Relaxed structures from a DFT study of interstitial H in amorphous In-Ga-Zn oxide (In:Ga:Zn = 1:3:2)

They can include metastable forms and reference structures, such as a clean host or a free molecule. Learned potentials proposed many of the starting structures, and made any amorphous part.

A periodic cell (Ga36HIn12O96Zn24, charge +1), relaxed in HSE06:
169
Lattice="12.8171 0 0 0 12.8171 0 0 0 12.8171" pbc="T T T"
Ga 3.248 10.22 0.057
O 2.842 11.986 0.345
O 4.882 9.434 0.476
O 12.496 10.752 0.457
Ga 12.754 5.151 0.663
O 11.676 6.645 0.663
Ga 2.837 5.07 0.764
O 6.291 7.041 0.773
Ga 9.72 0.588 0.946
O 12.517 3.29 0.92
Zn 4.42 7.58 0.911
O 5.933 12.234 0.991
In 0.282 8.849 1.14
Ga 4.327 2.721 1.226
Ga 9.308 9.09 1.18
O 2.343 9.476 1.526
Zn 6.194 10.337 1.512
O 8.265 1.317 1.696
Zn 7.738 3.321 1.652
O 1.364 5.434 1.74
O 8.94 7.325 1.688
Ga 12.511 12.155 1.708
O 4.201 4.495 1.844
Zn 2.635 0.083 2.022
O 10.99 9.119 1.988
O 8.061 10.122 2.047
Ga 6.596 0.712 2.067
O 5.999 2.485 2.319
Ga 7.239 7.017 2.337
O 10.783 12.659 2.286
O 0.727 0.686 2.518
O 3.418 1.737 2.477
Ga 0.06 2.402 2.515
O 3.827 7.044 2.636
In 10.859 6.977 2.583
O 11.627 5.105 2.932
O 0.454 7.793 2.913
O 8.81 4.276 2.959
O 6.473 5.497 3.104
Ga 3.115 10.134 3.126
O 4.944 10.402 3.061
O 11.167 2.266 3.276
O 0.03 11.042 3.281
Ga 2.22 7.482 3.43
Ga 4.56 5.491 3.459
Ga 10.463 3.915 3.619
Zn 0.631 5.199 3.628
O 2.68 11.829 3.653
O 6.004 0.364 3.787
O 0.917 3.291 3.836
O 7.173 8.175 3.795
Ga 8.078 9.768 3.897
Ga 10.886 0.581 4.019
In 11.365 9.757 3.975
Ga 5.673 2.164 4.327
In 2.693 2.48 4.299
Ga 7.602 4.675 4.322
O 2.284 5.902 4.406
O 10.489 7.839 4.385
O 2.593 8.991 4.447
Ga 5.422 11.537 4.386
O 4.422 3.603 4.57
O 9.58 10.551 4.643
Ga 1.008 12.122 4.56
O 7.219 2.976 4.983
O 7.054 10.882 4.982
O 9.411 0.724 5.079
O 12.193 0.086 5.202
O 4.866 6.197 5.185
O 1.913 0.921 5.365
O 10.148 4.088 5.417
Zn 6.448 7.301 5.37
H 0.515 9.148 5.482
O 7.735 5.823 5.695
O 12.812 5.794 5.709
Zn 11.595 7.341 5.809
O 12.419 9.221 5.793
O 4.821 1.29 5.974
O 4.517 11.068 5.958
In 8.711 11.886 6.094
In 8.951 2.442 6.155
Ga 1.784 6.03 6.167
O 1.505 11.161 6.232
Zn 2.773 9.577 6.331
In 3.243 12.648 6.476
In 4.619 4.78 6.589
Zn 12.733 1.122 6.8
Zn 6.062 10.172 6.791
O 2.547 4.469 6.882
In 11.675 4.516 6.859
O 2.182 7.621 6.937
O 6.418 8.338 6.992
Zn 8.95 5.673 7.087
O 7.739 1.053 7.265
Ga 5.961 1.737 7.329
O 11.375 2.474 7.32
Zn 12.616 10.604 7.333
O 10.702 6.565 7.415
O 5.876 3.565 7.606
O 7.579 10.987 7.624
O 10.312 11.259 7.65
O 9.065 3.664 7.861
O 1.429 1.764 7.989
Ga 1.707 3.554 8.302
O 4.557 6.309 8.281
O 12.621 12.483 8.325
O 3.519 9.487 8.36
O 0.175 4.565 8.467
Ga 3.169 7.661 8.472
O 3.102 12.344 8.512
In 6.413 7.212 8.644
Ga 8.967 10.327 8.583
O 12.369 9.103 8.665
O 7.943 5.844 8.806
Ga 11.045 7.855 8.807
Ga 10.359 2.726 8.874
Zn 7.232 4.004 8.908
O 5.712 1.086 9.005
Ga 1.423 0.217 9.127
O 9.329 8.656 9.172
Ga 10.923 12.248 9.18
In 7.791 0.688 9.447
O 10.012 1.028 9.415
Zn 4.086 0.717 9.822
O 2.795 3.743 9.78
Ga 3.293 10.751 9.784
O 2.525 6.753 9.895
O 8.857 11.595 9.934
Zn 3.961 5.311 10.043
Zn 9.495 5.653 9.999
O 7.735 2.681 10.238
O 11.24 6.652 10.182
O 10.444 3.934 10.297
Zn 12.384 4.788 10.304
O 1.534 11.33 10.282
Zn 0.26 9.804 10.356
O 11.546 11.142 10.534
O 6.387 7.733 10.6
O 2.294 1.076 10.662
O 5.673 4.785 10.771
O 4.57 11.898 10.841
O 0.176 2.833 10.973
Zn 8.34 8.478 10.964
Ga 2.022 2.868 11.212
O 3.477 9.497 11.166
Zn 5.481 9.221 11.433
O 7.17 0.198 11.451
Zn 6.229 3.033 11.498
O 8.83 6.642 11.544
Ga 1.709 7.014 11.496
Zn 9.092 3.1 11.623
Ga 8.133 11.491 11.64
O 0.688 5.447 11.775
O 0.685 8.506 11.863
O 7.32 9.915 11.852
Zn 1.444 12.496 11.931
In 6.912 5.948 11.984
Zn 10.718 7.239 11.974
Ga 5.446 0.029 12.147
Ga 10.999 10.8 12.204
O 10.034 9.156 12.266
Ga 12.091 2.081 12.358
O 5.089 1.841 12.51
O 10.271 1.911 12.591
O 3.192 6.558 12.558
O 7.654 3.998 12.674
O 12.697 0.418 12.797
O 2.834 3.374 12.773
O 9.568 11.835 12.772

A periodic cell (Ga36HIn12O96Zn24, charge +1), relaxed in r2SCAN:
169
Lattice="12.8171 0 0 0 12.8171 0 0 0 12.8171" pbc="T T T"
Ga 3.24 10.221 0.066
O 2.866 12.006 0.336
O 12.529 10.745 0.44
O 4.891 9.451 0.477
Ga 2.871 5.091 0.732
Ga 12.806 5.18 0.651
O 11.76 6.715 0.692
O 6.331 7.072 0.779
Ga 9.746 0.588 0.935
O 12.545 3.314 0.911
Zn 4.454 7.59 0.885
O 5.96 12.21 0.992
In 0.269 8.812 1.139
Ga 4.339 2.731 1.21
Ga 9.361 9.093 1.214
O 2.339 9.472 1.526
Zn 6.247 10.298 1.5
O 8.297 1.339 1.683
Zn 7.752 3.345 1.654
O 1.413 5.474 1.739
O 8.992 7.314 1.69
Ga 12.537 12.147 1.7
O 4.243 4.512 1.811
Zn 2.658 0.124 2.002
Ga 6.633 0.713 2.036
O 11.028 9.135 2.044
O 8.099 10.121 2.06
O 6.015 2.484 2.296
Ga 7.287 7.021 2.342
O 10.799 12.638 2.267
O 0.74 0.696 2.546
O 3.424 1.776 2.484
Ga 0.057 2.418 2.521
O 3.86 7.041 2.601
In 10.895 6.989 2.641
O 11.655 5.098 2.918
O 8.825 4.292 2.961
O 0.481 7.804 2.967
O 6.508 5.49 3.088
Ga 3.125 10.185 3.083
O 4.975 10.383 3.055
O 0.099 11.038 3.249
O 11.152 2.255 3.258
Ga 4.606 5.506 3.436
Ga 2.27 7.491 3.408
Ga 10.479 3.917 3.618
Zn 0.641 5.265 3.64
O 2.738 11.882 3.643
O 6.055 0.369 3.768
O 0.894 3.346 3.833
O 7.242 8.165 3.814
Ga 8.18 9.751 3.923
Ga 10.84 0.557 4.001
In 11.474 9.744 4.072
Ga 5.676 2.162 4.286
In 2.689 2.559 4.303
Ga 7.616 4.676 4.337
Ga 5.556 11.516 4.332
O 2.305 5.933 4.435
O 10.503 7.831 4.45
O 2.723 8.999 4.419
Ga 0.997 12.209 4.488
O 4.46 3.629 4.556
O 9.653 10.575 4.677
O 9.361 0.7 5.048
O 7.216 2.964 4.97
O 7.13 10.883 4.952
O 12.152 0.076 5.18
O 4.887 6.246 5.159
O 1.855 1.002 5.333
O 10.139 4.106 5.416
Zn 6.472 7.346 5.391
H 3.961 10.292 5.617
O 0.008 5.843 5.732
O 7.677 5.786 5.756
O 4.794 1.22 5.933
Zn 11.628 7.428 5.913
O 12.416 9.253 5.919
O 4.554 11.011 5.921
Zn 1.571 9.308 5.952
In 8.956 2.414 6.136
O 1.522 11.26 6.127
In 8.611 11.877 6.12
Ga 1.797 6.038 6.207
In 3.152 12.652 6.44
In 4.667 4.798 6.555
Zn 12.713 1.087 6.777
In 11.69 4.52 6.848
O 2.567 4.452 6.866
O 2.166 7.671 6.981
O 6.534 8.346 7.027
Zn 8.958 5.633 7.095
O 7.714 0.991 7.229
Ga 5.931 1.693 7.292
O 11.375 2.456 7.301
O 10.686 6.529 7.449
Zn 5.735 10.045 7.359
Zn 12.221 10.578 7.351
O 5.863 3.518 7.591
O 7.396 10.991 7.729
O 10.199 11.218 7.666
O 9.037 3.612 7.855
O 1.422 1.702 7.983
O 4.611 6.306 8.225
Ga 1.721 3.508 8.28
O 12.547 12.428 8.299
Ga 3.334 7.752 8.406
O 0.2 4.542 8.463
O 4.083 9.486 8.524
O 3.114 12.292 8.486
Ga 8.83 10.275 8.599
In 6.489 7.176 8.664
O 12.267 9.089 8.733
O 7.975 5.774 8.845
Ga 10.361 2.706 8.858
Zn 7.218 3.957 8.892
Ga 10.979 7.81 8.855
O 5.679 1.045 8.973
Ga 1.393 0.124 9.098
O 9.242 8.607 9.194
Ga 10.843 12.218 9.226
In 7.755 0.647 9.43
O 9.964 1.016 9.401
Zn 4.055 0.734 9.807
O 2.815 3.735 9.757
O 2.604 6.841 9.828
Ga 3.386 10.756 9.816
Zn 3.961 5.334 10.001
O 8.89 11.555 9.956
Zn 9.495 5.595 10.053
O 7.704 2.646 10.235
O 11.236 6.605 10.224
O 10.456 3.89 10.301
Zn 12.408 4.784 10.303
O 1.566 11.295 10.26
Zn 0.262 9.791 10.362
O 2.288 1.054 10.641
O 6.387 7.686 10.636
O 11.588 11.18 10.562
O 5.651 4.763 10.752
O 4.588 11.901 10.826
O 0.194 2.846 10.96
Zn 8.335 8.451 11.03
Ga 2.043 2.858 11.195
O 3.448 9.476 11.193
O 7.17 0.182 11.449
Ga 1.769 7.052 11.44
Zn 5.456 9.175 11.425
Zn 6.201 3.014 11.481
Zn 9.075 3.052 11.605
O 8.843 6.618 11.585
Ga 8.131 11.473 11.66
O 0.743 5.471 11.751
O 0.713 8.513 11.846
O 7.298 9.901 11.859
Zn 1.445 12.48 11.916
In 6.897 5.921 11.993
Zn 10.722 7.21 12.014
Ga 5.443 0.009 12.154
Ga 11.012 10.79 12.213
O 10.053 9.143 12.28
Ga 12.115 2.097 12.354
O 5.079 1.819 12.502
O 3.249 6.567 12.509
O 10.293 1.904 12.569
O 7.643 3.968 12.662
O 12.733 0.435 12.81
O 2.848 3.379 12.761
O 9.574 11.824 12.777

A periodic cell (Ga36HIn12O96Zn24, charge +1), relaxed in HSE06:
169
Lattice="12.8171 0 0 0 12.8171 0 0 0 12.8171" pbc="T T T"
Ga 3.256 10.228 0.065
O 2.856 11.999 0.325
O 4.899 9.445 0.475
O 12.51 10.752 0.455
Ga 12.808 5.17 0.642
Ga 2.871 5.087 0.739
O 11.732 6.668 0.691
O 6.338 7.062 0.789
Ga 9.736 0.588 0.932
O 12.525 3.312 0.919
Zn 4.461 7.588 0.898
O 5.965 12.223 0.976
In 0.288 8.84 1.142
Ga 4.343 2.732 1.198
Ga 9.374 9.081 1.227
O 2.353 9.485 1.521
Zn 6.244 10.316 1.495
O 8.285 1.333 1.673
Zn 7.758 3.341 1.652
O 1.408 5.44 1.737
O 9.004 7.312 1.712
Ga 12.521 12.155 1.708
O 4.238 4.504 1.818
Zn 2.64 0.116 1.989
Ga 6.62 0.725 2.027
O 11.043 9.125 2.045
O 8.101 10.103 2.055
O 6.012 2.489 2.295
Ga 7.297 7.023 2.348
O 10.79 12.661 2.273
O 3.42 1.766 2.444
O 0.729 0.701 2.534
Ga 0.048 2.42 2.522
O 3.862 7.026 2.611
In 10.919 6.986 2.634
O 0.508 7.802 2.927
O 8.829 4.271 2.971
O 11.655 5.105 2.962
O 6.522 5.488 3.083
Ga 3.131 10.183 3.081
O 4.975 10.401 3.052
O 11.156 2.264 3.277
O 0.068 11.053 3.265
Ga 4.627 5.498 3.425
Ga 2.278 7.49 3.414
Ga 10.481 3.922 3.637
Zn 0.658 5.247 3.641
O 2.719 11.871 3.62
O 6.032 0.377 3.749
O 0.914 3.332 3.82
O 7.234 8.169 3.815
Ga 8.168 9.753 3.914
Ga 10.851 0.57 4.011
In 11.466 9.74 4.074
Ga 5.682 2.156 4.297
In 2.694 2.521 4.255
Ga 7.62 4.667 4.332
Ga 5.556 11.528 4.329
O 10.537 7.828 4.434
O 2.729 9.001 4.414
O 2.287 5.955 4.457
Ga 1.002 12.207 4.497
O 4.444 3.586 4.566
O 9.647 10.546 4.686
O 7.141 10.917 4.92
O 7.22 2.96 4.972
O 9.385 0.693 5.081
O 12.171 0.105 5.18
O 4.909 6.191 5.155
O 1.899 0.987 5.316
O 10.146 4.08 5.434
Zn 6.48 7.325 5.394
H 3.969 10.29 5.595
O 7.718 5.795 5.723
O 0.003 5.836 5.76
O 4.824 1.18 5.946
Zn 11.632 7.427 5.914
Zn 1.575 9.313 5.95
O 12.419 9.259 5.913
O 4.559 11.002 5.906
In 8.946 2.409 6.14
O 1.543 11.264 6.12
In 8.62 11.863 6.111
Ga 1.784 6.047 6.224
In 3.164 12.642 6.436
In 4.636 4.775 6.557
Zn 12.69 1.088 6.801
O 2.559 4.471 6.888
In 11.686 4.522 6.86
O 2.164 7.676 6.994
O 6.496 8.308 7.042
Zn 8.958 5.636 7.091
O 7.719 0.992 7.245
Ga 5.937 1.684 7.301
O 11.38 2.476 7.327
Zn 5.734 10.023 7.355
Zn 12.195 10.559 7.363
O 10.685 6.534 7.455
O 5.856 3.514 7.573
O 7.418 10.95 7.68
O 10.207 11.225 7.671
O 9.034 3.605 7.849
O 1.416 1.707 7.976
O 4.593 6.298 8.228
Ga 1.709 3.508 8.282
O 12.545 12.43 8.313
Ga 3.329 7.755 8.416
O 0.193 4.54 8.467
O 4.077 9.49 8.533
O 3.114 12.302 8.476
Ga 8.839 10.282 8.593
In 6.464 7.148 8.673
O 12.267 9.079 8.739
O 7.965 5.772 8.832
Ga 10.352 2.71 8.865
Zn 7.228 3.946 8.864
Ga 10.976 7.811 8.861
O 5.692 1.069 8.99
Ga 1.396 0.13 9.088
O 9.253 8.622 9.194
Ga 10.843 12.224 9.232
In 7.764 0.676 9.438
O 9.968 1.021 9.407
Zn 4.052 0.733 9.794
O 2.802 3.735 9.755
Ga 3.385 10.766 9.817
O 2.612 6.864 9.851
O 8.874 11.573 9.934
Zn 3.948 5.332 10.003
Zn 9.485 5.605 10.049
O 7.712 2.662 10.235
O 11.221 6.611 10.229
O 1.568 11.3 10.246
O 10.446 3.899 10.296
Zn 12.403 4.789 10.303
Zn 0.261 9.797 10.364
O 2.274 1.062 10.627
O 6.386 7.687 10.627
O 11.568 11.169 10.566
O 5.639 4.788 10.78
O 4.583 11.921 10.825
O 0.191 2.855 10.983
Zn 8.329 8.453 11.016
Ga 2.037 2.861 11.193
O 3.46 9.497 11.194
O 7.178 0.186 11.438
Zn 5.462 9.182 11.418
Zn 6.211 3.04 11.479
Ga 1.766 7.054 11.456
Zn 9.082 3.067 11.613
O 8.826 6.62 11.581
Ga 8.137 11.48 11.643
O 0.738 5.48 11.75
O 7.299 9.915 11.823
O 0.713 8.516 11.863
Zn 1.447 12.489 11.906
In 6.895 5.929 11.999
Zn 10.704 7.203 12.024
Ga 5.457 0.026 12.14
Ga 11.005 10.786 12.22
O 10.048 9.143 12.294
Ga 12.111 2.092 12.364
O 5.093 1.831 12.495
O 3.233 6.573 12.536
O 10.291 1.902 12.572
O 2.859 3.388 12.746
O 7.651 3.984 12.664
O 12.729 0.432 12.808
O 9.57 11.829 12.768

A periodic cell (Ga36HIn12O96Zn24, charge +1), relaxed in r2SCAN:
169
Lattice="12.8171 0 0 0 12.8171 0 0 0 12.8171" pbc="T T T"
Ga 3.233 10.216 0.051
O 2.788 11.989 0.222
O 12.545 10.744 0.45
O 4.891 9.469 0.518
Ga 0.006 5.172 0.649
Ga 2.874 5.067 0.716
O 11.772 6.699 0.685
O 6.344 7.086 0.782
O 12.539 3.313 0.913
Zn 4.461 7.583 0.874
Ga 9.722 0.58 0.962
O 5.947 12.199 1.003
In 0.279 8.793 1.105
Ga 4.362 2.715 1.201
Ga 9.389 9.083 1.208
O 2.359 9.445 1.509
Zn 6.284 10.297 1.525
Zn 2.474 0.258 1.72
O 8.267 1.309 1.719
Zn 7.719 3.321 1.685
O 9.027 7.304 1.684
Ga 12.503 12.14 1.712
O 4.268 4.499 1.771
O 1.426 5.441 1.756
O 11.056 9.14 2.036
Ga 6.603 0.676 2.096
O 8.143 10.116 2.061
O 5.995 2.453 2.332
Ga 7.319 7.018 2.338
O 10.779 12.63 2.294
O 3.393 1.738 2.421
O 0.701 0.72 2.511
Ga 0.014 2.436 2.534
O 3.839 7.015 2.579
In 10.933 6.987 2.646
O 11.653 5.078 2.931
O 0.432 7.779 2.931
O 8.811 4.302 2.957
O 6.516 5.495 3.076
Ga 3.277 10.024 3.051
O 5.063 10.387 3.118
O 11.109 2.256 3.249
O 0.118 11.093 3.283
O 2.703 11.81 3.35
Ga 4.624 5.498 3.421
Ga 2.217 7.418 3.361
Ga 10.451 3.921 3.63
Zn 0.615 5.212 3.685
H 3.404 12.368 3.711
O 6.006 0.336 3.817
O 7.308 8.156 3.812
O 0.874 3.296 3.881
Ga 8.301 9.72 3.917
Ga 10.82 0.564 4.02
In 11.557 9.711 4.068
In 2.727 2.594 4.253
Ga 7.618 4.699 4.346
O 2.649 8.936 4.336
Ga 5.697 2.16 4.354
O 2.282 5.898 4.431
O 4.476 3.684 4.501
O 10.526 7.834 4.454
Ga 5.651 11.45 4.486
Ga 0.97 12.243 4.538
O 9.764 10.594 4.662
O 7.242 2.984 4.981
O 7.266 10.831 4.953
O 9.375 0.704 5.107
O 2.123 0.859 5.121
O 4.889 6.281 5.137
O 12.186 0.202 5.193
O 10.128 4.11 5.427
Zn 6.471 7.39 5.388
O 0.001 5.835 5.751
O 7.668 5.816 5.757
Zn 11.647 7.44 5.933
O 12.487 9.24 5.924
Zn 1.685 9.353 5.95
O 4.794 1.409 5.964
O 4.696 11.222 6.009
O 1.553 11.289 6.091
In 8.665 11.851 6.147
In 8.954 2.433 6.185
Ga 1.796 6.049 6.209
In 4.68 4.838 6.541
In 3.262 12.617 6.478
Zn 12.579 1.09 6.874
O 2.579 4.466 6.862
In 11.656 4.534 6.875
O 2.178 7.679 6.973
O 6.532 8.403 7.02
Zn 8.92 5.648 7.12
O 7.7 1.037 7.269
Ga 5.932 1.769 7.342
O 11.289 2.473 7.34
Zn 5.683 10.109 7.251
O 10.671 6.533 7.449
Zn 12.198 10.53 7.36
O 5.869 3.596 7.623
O 7.415 11.017 7.742
O 10.217 11.189 7.686
O 1.406 1.683 7.883
O 9.009 3.663 7.894
Ga 1.721 3.489 8.242
O 4.624 6.327 8.223
O 12.528 12.416 8.307
Ga 3.335 7.758 8.407
O 0.193 4.51 8.464
O 4.073 9.478 8.539
O 3.119 12.302 8.512
Ga 8.815 10.26 8.61
In 6.481 7.25 8.662
O 12.239 9.062 8.74
Ga 10.292 2.721 8.911
O 7.956 5.829 8.868
Ga 10.95 7.79 8.868
O 5.662 1.116 9.023
Zn 7.171 4.022 8.969
Ga 1.395 0.114 9.052
O 9.222 8.593 9.209
Ga 10.826 12.2 9.258
In 7.741 0.645 9.433
O 9.951 1.006 9.42
O 2.805 3.7 9.73
Zn 4.04 0.732 9.838
O 2.601 6.814 9.811
Ga 3.397 10.738 9.812
Zn 3.966 5.302 9.949
O 8.925 11.532 9.975
Zn 9.472 5.589 10.066
O 7.72 2.653 10.248
O 11.225 6.584 10.231
O 1.561 11.244 10.208
O 10.435 3.895 10.349
Zn 12.403 4.773 10.304
Zn 0.262 9.754 10.344
O 2.231 1.037 10.607
O 11.626 11.188 10.583
O 5.663 4.743 10.722
O 6.377 7.687 10.656
O 4.605 11.891 10.826
O 0.165 2.842 10.963
Zn 8.325 8.436 11.047
Ga 2.018 2.843 11.176
O 3.469 9.459 11.198
Ga 1.785 7.032 11.427
O 7.191 0.169 11.452
Zn 6.197 2.993 11.475
Zn 5.465 9.184 11.454
O 8.83 6.605 11.607
Zn 9.052 3.06 11.652
O 0.755 5.456 11.748
Ga 8.153 11.461 11.67
O 0.729 8.497 11.831
Zn 1.322 12.408 11.826
O 7.309 9.897 11.883
In 6.876 5.912 11.996
Zn 10.706 7.179 12.024
Ga 11.024 10.782 12.22
Ga 5.466 12.811 12.154
O 10.073 9.133 12.273
Ga 12.089 2.095 12.36
O 5.077 1.802 12.491
O 3.254 6.554 12.508
O 10.269 1.91 12.61
O 2.837 3.357 12.738
O 7.603 3.96 12.692
O 12.698 0.424 12.802
O 9.59 11.819 12.789

A periodic cell (Ga36HIn12O96Zn24, charge +1), relaxed in HSE06:
169
Lattice="12.8171 0 0 0 12.8171 0 0 0 12.8171" pbc="T T T"
Ga 3.25 10.219 0.05
O 2.776 11.977 0.219
O 4.9 9.461 0.511
O 12.523 10.748 0.469
Ga 0.008 5.158 0.643
Ga 2.874 5.063 0.722
O 11.744 6.649 0.681
O 6.349 7.071 0.787
O 12.524 3.306 0.918
Zn 4.468 7.578 0.888
Ga 9.709 0.581 0.96
O 5.951 12.216 0.991
In 0.296 8.818 1.108
Ga 4.368 2.717 1.189
Ga 9.4 9.063 1.216
O 2.374 9.451 1.504
Zn 6.277 10.318 1.52
Zn 2.468 0.239 1.724
O 8.255 1.303 1.716
Zn 7.722 3.32 1.684
O 9.034 7.296 1.705
Ga 12.482 12.147 1.721
O 4.262 4.49 1.777
O 1.421 5.401 1.756
O 11.068 9.122 2.037
O 8.144 10.095 2.044
Ga 6.587 0.692 2.093
O 5.992 2.462 2.329
Ga 7.324 7.015 2.341
O 10.766 12.652 2.302
O 3.389 1.732 2.382
O 0.691 0.72 2.494
Ga 0.008 2.434 2.532
O 3.843 6.996 2.589
In 10.954 6.976 2.633
O 0.46 7.767 2.887
O 8.815 4.281 2.969
O 11.654 5.077 2.967
Ga 3.276 10.021 3.05
O 6.526 5.489 3.074
O 5.052 10.405 3.111
O 11.116 2.265 3.265
O 0.074 11.103 3.303
O 2.672 11.79 3.338
Ga 4.638 5.481 3.416
Ga 2.226 7.412 3.364
Ga 10.453 3.922 3.648
Zn 0.63 5.189 3.685
O 5.968 0.353 3.802
O 7.291 8.162 3.805
H 3.324 12.363 3.754
O 0.893 3.276 3.87
Ga 8.274 9.724 3.897
Ga 10.832 0.583 4.03
In 11.541 9.696 4.07
In 2.731 2.555 4.203
Ga 7.62 4.686 4.342
O 2.648 8.932 4.329
Ga 5.694 2.155 4.377
O 2.267 5.913 4.448
O 10.565 7.813 4.436
O 4.457 3.647 4.506
Ga 5.638 11.47 4.474
Ga 0.962 12.228 4.553
O 9.748 10.544 4.672
O 7.275 10.893 4.887
O 7.241 2.979 4.988
O 9.402 0.695 5.144
O 2.18 0.819 5.081
O 4.909 6.227 5.136
O 12.205 0.233 5.194
O 10.136 4.079 5.445
Zn 6.478 7.365 5.386
O 7.713 5.826 5.722
O -0.001 5.818 5.774
Zn 11.657 7.429 5.931
O 12.485 9.242 5.915
Zn 1.683 9.348 5.944
O 4.817 1.384 5.991
O 4.698 11.213 5.997
O 1.561 11.288 6.095
In 8.686 11.822 6.123
In 8.943 2.427 6.195
Ga 1.785 6.053 6.221
In 4.649 4.82 6.549
In 3.274 12.603 6.478
Zn 12.563 1.098 6.897
O 2.573 4.484 6.884
In 11.653 4.533 6.887
O 2.174 7.677 6.984
O 6.49 8.365 7.027
Zn 8.924 5.654 7.114
Zn 5.681 10.088 7.235
O 7.703 1.053 7.3
Ga 5.937 1.772 7.364
O 11.296 2.491 7.368
Zn 12.189 10.515 7.368
O 10.677 6.535 7.455
O 5.866 3.603 7.611
O 7.452 10.963 7.667
O 10.237 11.2 7.688
O 1.411 1.692 7.874
O 9.012 3.663 7.89
Ga 1.713 3.492 8.245
O 4.605 6.323 8.227
O 12.532 12.43 8.326
Ga 3.325 7.762 8.416
O 0.188 4.508 8.467
O 4.059 9.483 8.544
O 3.121 12.315 8.505
Ga 8.834 10.272 8.598
In 6.456 7.226 8.666
O 12.254 9.054 8.741
Ga 10.286 2.73 8.92
Zn 7.183 4.023 8.949
O 7.952 5.837 8.852
Ga 10.958 7.795 8.869
Ga 1.401 0.127 9.046
O 5.675 1.151 9.053
O 9.245 8.614 9.206
Ga 10.831 12.211 9.26
O 9.963 1.017 9.435
In 7.757 0.69 9.451
O 2.793 3.705 9.732
Zn 4.039 0.733 9.832
O 2.606 6.835 9.834
Ga 3.395 10.749 9.815
O 8.903 11.558 9.944
Zn 3.956 5.304 9.954
Zn 9.47 5.606 10.056
O 11.218 6.594 10.231
O 1.563 11.254 10.199
O 7.737 2.681 10.253
O 10.431 3.909 10.347
Zn 12.4 4.778 10.305
Zn 0.264 9.762 10.347
O 2.22 1.048 10.597
O 6.38 7.691 10.643
O 11.601 11.172 10.583
O 5.662 4.769 10.738
O 4.6 11.91 10.83
O 0.163 2.848 10.985
Zn 8.324 8.441 11.027
Ga 2.011 2.85 11.176
O 3.48 9.479 11.198
O 7.201 0.179 11.445
Ga 1.781 7.033 11.443
Zn 5.473 9.193 11.444
Zn 6.21 3.021 11.474
O 8.819 6.612 11.599
Ga 8.16 11.471 11.648
Zn 9.066 3.086 11.667
O 0.752 5.463 11.75
O 0.727 8.499 11.849
O 7.312 9.914 11.841
Zn 1.331 12.421 11.821
In 6.88 5.923 11.998
Zn 10.697 7.177 12.028
Ga 5.482 0.013 12.143
Ga 11.017 10.781 12.227
O 10.071 9.134 12.285
Ga 12.084 2.087 12.368
O 5.092 1.816 12.483
O 3.238 6.559 12.533
O 10.266 1.909 12.617
O 2.848 3.367 12.724
O 7.613 3.98 12.696
O 12.686 0.415 12.794
O 9.587 11.827 12.777
